Relaxed structures from a DFT study of these cases:
- tetrakis(dimethylamido)hafnium adsorbed on a full inhibitor layer of trichloro(propyl)silane (bound by Si(nPr)Cl3 → SiC3H7Cl2* + Cl*; 2.0 per nm²) on bare Cu(111)
- the reaction Hf(NMe2)4 → C8H23HfN4* + H* (by C-H scission; Hf(NMe2)4 = tetrakis(dimethylamido)hafnium) at a full inhibitor layer of trichloro(propyl)silane (bound by Si(nPr)Cl3 → SiC3H7Cl2* + Cl*; 2.0 per nm²) on bare Cu(111)
- the reaction Hf(NMe2)4 → Hf(NMe2)3* + NMe2* (Hf(NMe2)4 = tetrakis(dimethylamido)hafnium) at a full inhibitor layer of trichloro(propyl)silane (bound by Si(nPr)Cl3 → SiC3H7Cl2* + Cl*; 2.0 per nm²) on bare Cu(111)
- the reaction [Cl]* + Hf(NMe2)4 → NMe2* + [Cl]Hf(NMe2)3 (Hf(NMe2)4 = tetrakis(dimethylamido)hafnium) at a full inhibitor layer of trichloro(propyl)silane (bound by Si(nPr)Cl3 → SiC3H7Cl2* + Cl*; 2.0 per nm²) on bare Cu(111)
- tetrakis(dimethylamido)hafnium adsorbed on a full inhibitor layer of trichloro(propyl)silane (bound by Si(nPr)Cl3 → SiC3H7Cl2* + Cl*; 2.0 per nm²), less one molecule per cell, on bare Cu(111)
- the reaction Hf(NMe2)4 → C8H23HfN4* + H* (by C-H scission; Hf(NMe2)4 = tetrakis(dimethylamido)hafnium) at a full inhibitor layer of trichloro(propyl)silane (bound by Si(nPr)Cl3 → SiC3H7Cl2* + Cl*; 2.0 per nm²), less one molecule per cell, on bare Cu(111)

They can include metastable forms and reference structures, such as a clean host or a free molecule. Learned potentials proposed many of the starting structures, and made any amorphous part.

A slab (C14Cl6Cu108H38HfN4Si2), relaxed in r2SCAN+rVV10 with the first 54 atoms held:
173
Lattice="13.0813 0 0 -6.5407 11.3288 0 0 0 27.5" pbc="T T F"
Cu 2.907 0 6
Cu 7.267 0 6
Cu 11.628 0 6
Cu 0.727 1.259 6
Cu 5.087 1.259 6
Cu 9.448 1.259 6
Cu -1.454 2.518 6
Cu 2.907 2.518 6
Cu 7.267 2.518 6
Cu 0.727 3.776 6
Cu 5.087 3.776 6
Cu 9.448 3.776 6
Cu -1.454 5.035 6
Cu 2.907 5.035 6
Cu 7.267 5.035 6
Cu -3.634 6.294 6
Cu 0.727 6.294 6
Cu 5.087 6.294 6
Cu -1.454 7.553 6
Cu 2.907 7.553 6
Cu 7.267 7.553 6
Cu -3.634 8.811 6
Cu 0.727 8.811 6
Cu 5.087 8.811 6
Cu -5.814 10.07 6
Cu -1.453 10.07 6
Cu 2.907 10.07 6
Cu 1.454 0 8.055
Cu 5.814 0 8.055
Cu 10.174 0 8.055
Cu -0.727 1.259 8.055
Cu 3.634 1.259 8.055
Cu 7.994 1.259 8.055
Cu 1.454 2.518 8.055
Cu 5.814 2.518 8.055
Cu 10.174 2.518 8.055
Cu -0.727 3.776 8.055
Cu 3.634 3.776 8.055
Cu 7.994 3.776 8.055
Cu -2.907 5.035 8.055
Cu 1.454 5.035 8.055
Cu 5.814 5.035 8.055
Cu -0.727 6.294 8.055
Cu 3.634 6.294 8.055
Cu 7.994 6.294 8.055
Cu -2.907 7.553 8.055
Cu 1.454 7.553 8.055
Cu 5.814 7.553 8.055
Cu -5.087 8.811 8.055
Cu -0.727 8.811 8.055
Cu 3.634 8.811 8.055
Cu -2.907 10.07 8.055
Cu 1.454 10.07 8.055
Cu 5.814 10.07 8.055
Cu 6.527 1.242 10.087
Cu 10.883 1.25 10.128
Cu 2.172 1.251 10.085
Cu -0.008 2.519 10.123
Cu 4.35 2.514 10.083
Cu 8.723 2.503 10.095
Cu 10.902 3.746 10.111
Cu 2.179 3.767 10.088
Cu 6.54 3.753 10.098
Cu -0.008 5.03 10.092
Cu 4.337 5.026 10.108
Cu 8.708 5.028 10.083
Cu -2.191 6.279 10.088
Cu 2.167 6.267 10.126
Cu 6.54 6.297 10.088
Cu -0.001 7.538 10.122
Cu 4.354 7.542 10.085
Cu 8.723 7.546 10.086
Cu -2.198 8.807 10.118
Cu 2.16 8.797 10.093
Cu 6.54 8.805 10.085
Cu -4.374 10.05 10.12
Cu -0.001 10.069 10.123
Cu 4.37 10.073 10.101
Cu -2.184 11.312 10.096
Cu 2.173 11.324 10.108
Cu 6.529 11.311 10.126
Cu 0.757 1.244 12.112
Cu 5.041 1.265 12.099
Cu 2.907 2.495 12.126
Cu 5.087 3.759 12.111
Cu 9.423 3.801 12.107
Cu -1.481 5.026 12.12
Cu 7.251 5.017 12.115
Cu 5.088 6.28 12.109
Cu 9.431 6.263 12.123
Cu -1.481 7.523 12.094
Cu 2.912 7.529 12.123
Cu 7.273 7.535 12.124
Cu 5.081 8.772 12.111
Cu 2.92 10.021 12.072
Cu -1.493 10.073 12.142
Cu -3.646 11.317 12.13
Cu 7.25 0.005 12.182
Cu 9.418 1.257 12.208
Cu -1.446 2.542 12.187
Cu 7.238 2.524 12.168
Cu 0.745 3.781 12.153
Cu 2.91 5.011 12.212
Cu 0.714 6.276 12.191
Cu -3.652 8.789 12.208
Cu 0.732 8.786 12.156
Cu 7.262 10.047 12.187
Cu 5.089 11.29 12.17
H 7.945 1.283 13.082
Cl 11.006 1.243 14.089
Si 1.21 4.538 14.265
Si 7.7 8.072 14.285
Cl 0.03 9.931 14.295
H 2.67 8.063 14.621
H 1.007 1.337 14.67
H 3.135 9.776 14.689
H 6.757 3.187 14.906
Cl 3.216 5.003 14.945
Cl 0.143 6.272 14.927
H 6.073 6.418 14.991
Cl -3.398 8.414 15.007
H 4.747 0.618 15.055
H 2.508 2.105 15.129
H 7.709 5.791 15.07
Cl 6.696 9.78 15.05
C 7.25 2.295 15.303
H 8.336 2.261 15.319
C 3.067 8.855 15.287
H 4.792 2.371 15.371
C 7.084 6.649 15.356
C 1.475 1.94 15.459
H -0.344 3.128 15.546
C 0.74 3.275 15.576
H 4.097 8.574 15.55
C 5.13 1.394 15.727
N 6.584 1.314 15.773
H 0.978 3.763 16.53
N 2.244 9.048 16.454
H 2.008 0.203 16.649
Hf 1.082 10.706 16.626
H 4.727 1.198 16.723
C 1.484 1.154 16.765
H -0.892 8.771 16.81
C 7.076 6.836 16.87
H 2.049 6.989 16.909
H 4.17 10.76 17.029
H 0.466 0.933 17.095
H 11.016 1.174 17.067
H 6.431 7.682 17.129
H 8.081 7.094 17.218
H 5.579 5.311 17.251
N 9.016 0.607 17.445
H 7.244 4.731 17.37
C 2.338 7.937 17.38
C 10.446 0.359 17.535
H 1.976 1.729 17.555
H 9.178 2.718 17.616
C 6.587 5.578 17.584
H 3.37 7.821 17.745
C -1.107 9.198 17.797
H -2.159 9.513 17.792
C 8.69 1.859 18.103
H 7.614 2.046 18.105
N -0.211 10.307 18.094
H 1.691 8.105 18.243
H -0.995 8.388 18.531
H 10.77 0.288 18.583
H 6.56 5.715 18.667
H 9.028 1.85 19.149
C -0.415 10.845 19.418
H -1.433 11.241 19.537
H 6.833 0.323 19.617
H -0.274 10.073 20.187

A slab (C6Cl6Cu108H14Si2), relaxed in r2SCAN+rVV10 with the first 54 atoms held:
136
Lattice="13.0813 0 0 -6.5407 11.3288 0 0 0 25" pbc="T T F"
Cu 2.907 0 6
Cu 7.267 0 6
Cu 11.628 0 6
Cu 0.727 1.259 6
Cu 5.087 1.259 6
Cu 9.448 1.259 6
Cu -1.454 2.518 6
Cu 2.907 2.518 6
Cu 7.267 2.518 6
Cu 0.727 3.776 6
Cu 5.087 3.776 6
Cu 9.448 3.776 6
Cu -1.454 5.035 6
Cu 2.907 5.035 6
Cu 7.267 5.035 6
Cu -3.634 6.294 6
Cu 0.727 6.294 6
Cu 5.087 6.294 6
Cu -1.454 7.553 6
Cu 2.907 7.553 6
Cu 7.267 7.553 6
Cu -3.634 8.811 6
Cu 0.727 8.811 6
Cu 5.087 8.811 6
Cu -5.814 10.07 6
Cu -1.453 10.07 6
Cu 2.907 10.07 6
Cu 1.454 0 8.056
Cu 5.814 0 8.056
Cu 10.174 0 8.056
Cu -0.727 1.259 8.056
Cu 3.634 1.259 8.056
Cu 7.994 1.259 8.056
Cu 1.454 2.518 8.056
Cu 5.814 2.518 8.056
Cu 10.174 2.518 8.056
Cu -0.727 3.776 8.056
Cu 3.634 3.776 8.056
Cu 7.994 3.776 8.056
Cu -2.907 5.035 8.056
Cu 1.454 5.035 8.056
Cu 5.814 5.035 8.056
Cu -0.727 6.294 8.056
Cu 3.634 6.294 8.056
Cu 7.994 6.294 8.056
Cu -2.907 7.553 8.056
Cu 1.454 7.553 8.056
Cu 5.814 7.553 8.056
Cu -5.087 8.811 8.056
Cu -0.727 8.811 8.056
Cu 3.634 8.811 8.056
Cu -2.907 10.07 8.056
Cu 1.454 10.07 8.056
Cu 5.814 10.07 8.056
Cu 2.168 1.248 10.077
Cu 6.535 1.234 10.107
Cu 10.895 1.248 10.106
Cu -0.01 2.519 10.121
Cu 4.352 2.505 10.085
Cu 8.72 2.497 10.107
Cu 10.898 3.745 10.108
Cu 2.179 3.764 10.084
Cu 6.531 3.766 10.08
Cu -0.011 5.032 10.089
Cu 4.335 5.018 10.112
Cu 8.707 5.024 10.084
Cu -2.192 6.282 10.084
Cu 2.166 6.263 10.125
Cu 6.539 6.287 10.085
Cu -4.357 7.546 10.086
Cu 0.003 7.537 10.126
Cu 4.357 7.537 10.08
Cu -2.198 8.811 10.126
Cu 2.159 8.797 10.097
Cu 6.536 8.799 10.088
Cu -4.377 10.045 10.122
Cu -0.009 10.056 10.103
Cu 4.363 10.068 10.103
Cu -2.181 11.307 10.107
Cu 2.168 11.324 10.127
Cu 6.525 11.308 10.124
Cu 0.756 1.247 12.109
Cu 5.058 1.273 12.114
Cu 2.91 2.489 12.114
Cu 7.243 2.524 12.125
Cu 0.748 3.78 12.143
Cu 5.092 3.755 12.118
Cu 9.413 3.787 12.116
Cu -1.485 5.019 12.111
Cu 7.25 5.01 12.123
Cu 5.088 6.277 12.105
Cu 9.428 6.254 12.119
Cu -1.486 7.506 12.09
Cu 2.915 7.531 12.107
Cu 7.266 7.514 12.11
Cu 5.07 8.769 12.117
Cu 2.915 10.025 12.093
Cu -3.648 11.321 12.114
Cu 7.257 0.022 12.172
Cu 9.41 1.264 12.172
Cu -1.439 2.543 12.183
Cu 2.91 5.007 12.213
Cu 0.711 6.269 12.206
Cu -3.657 8.783 12.215
Cu 0.739 8.775 12.161
Cu -1.498 10.065 12.163
Cu 7.252 10.052 12.175
Cu 5.083 11.295 12.161
Cl 10.905 1.254 14.032
Cl -0.019 10.049 14.015
Si 1.286 4.614 14.233
Si 7.668 8.043 14.265
H 1.068 1.468 14.553
Cl 3.304 5.034 14.858
Cl 0.299 6.4 14.858
Cl -3.444 8.622 14.864
Cl 6.529 9.734 14.878
H 7.818 5.82 15.207
H 6.166 6.405 15.205
H 2.518 2.129 15.285
C 1.44 2.004 15.442
H -0.332 3.26 15.473
C 0.757 3.366 15.53
C 7.195 6.686 15.467
H 0.986 3.846 16.491
H 1.695 0.187 16.598
C 1.199 1.154 16.682
H 0.132 0.975 16.829
C 7.305 7.016 16.954
H 8.339 7.28 17.194
H 6.7 7.899 17.178
H 1.582 1.658 17.573
H 7.46 4.961 17.636
H 5.812 5.59 17.619
C 6.853 5.849 17.825
H 6.936 6.095 18.885
